Relaxed point defects in Ca2Ni4Ge3P (P4mm)

Each is one defect in a periodic cell, named by the atoms that it adds and removes. Nearby atoms may have rearranged, and its site needn't be the most stable one. Unless it was free, the lattice is the bulk crystal's, which may come from another functional.

One Ni vacancy (Ca16Ge24Ni31P8), relaxed in r2SCAN:
79
Lattice="-8.0057 -8.0057 0 0 8.0057 9.8517 -16.0113 16.0113 19.7035" pbc="T T T"
Ni -7.997 -6.011 2.337
Ni -6.004 -4.001 2.325
Ni -4.001 -1.996 2.32
Ni -1.987 0 2.333
Ge -8.008 -3.998 3.57
Ge -3.998 0 3.574
Ca -6.004 -1.992 4.852
Ca -1.985 1.989 4.871
Ge -8.023 0 6.189
Ge -4.005 3.971 6.169
Ni -10.047 0 7.396
Ni -6.004 0 7.391
Ni -7.994 1.99 7.394
Ni -6.004 4.041 7.38
Ni -3.933 5.945 7.383
Ge -6.004 6.147 8.417
Ge -9.976 1.997 8.615
Ge -6.004 2.019 8.593
Ge -1.97 6.008 8.615
Ca -15.991 0 9.845
Ca -12.028 0 9.845
Ca -12.033 3.976 9.852
Ca -7.982 4.03 9.852
Ca -4.027 4.03 9.852
P -14.01 1.994 11.134
P -9.998 1.999 11.14
P -10.016 6.007 11.14
P -6.004 6.012 11.134
Ni -16.013 1.996 12.172
Ni -12.007 1.996 12.172
Ni -14.01 4.001 12.177
Ni -10.007 4.003 12.172
Ni -12.017 6.011 12.189
Ni -8.007 6.009 12.172
Ni -10.021 8.006 12.185
Ni -6.004 8.006 12.188
Ge -16.013 3.998 13.422
Ge -12.007 3.998 13.422
Ge -8.01 8.006 13.426
Ge -12.023 8.006 13.46
Ca -14.01 6.006 14.731
Ca -10.023 6.017 14.723
Ca -10.023 9.995 14.723
Ca -6.004 9.997 14.703
Ge -12.01 12.04 16.02
Ge -8.004 11.977 16.02
Ge -15.89 8.006 16.166
Ge -12.13 8.006 16.166
Ni -20.026 6.016 17.245
Ni -17.973 8.006 17.248
Ni -16.081 10.066 17.234
Ni -11.939 10.066 17.234
Ni -14.01 11.97 17.232
Ni -10.007 12.008 17.247
Ni -8.076 13.951 17.234
Ge -14.01 9.864 18.268
Ge -14.01 13.992 18.444
Ge -18.044 10.003 18.467
Ge -10.038 14.014 18.467
Ca -15.987 11.981 19.704
Ca -15.999 16.011 19.719
Ca -12.02 16.011 19.719
P -22.016 10.006 20.985
P -18.022 10.004 20.991
P -18.003 14.013 20.991
P -14.01 14.011 20.985
Ni -20.022 10 22.041
Ni -18.013 12.008 22.024
Ni -16.003 14.017 22.041
Ni -14.01 16.011 22.032
Ge -20.012 12.013 23.274
Ge -15.997 16.011 23.312
Ca -17.997 14.022 24.575
Ca -14.01 18.011 24.582
Ge -19.997 16.011 25.892
Ge -16.01 20.046 25.872
Ni -24.005 14.022 27.097
Ni -20.026 18.001 27.097
Ni -18.013 20.014 27.099
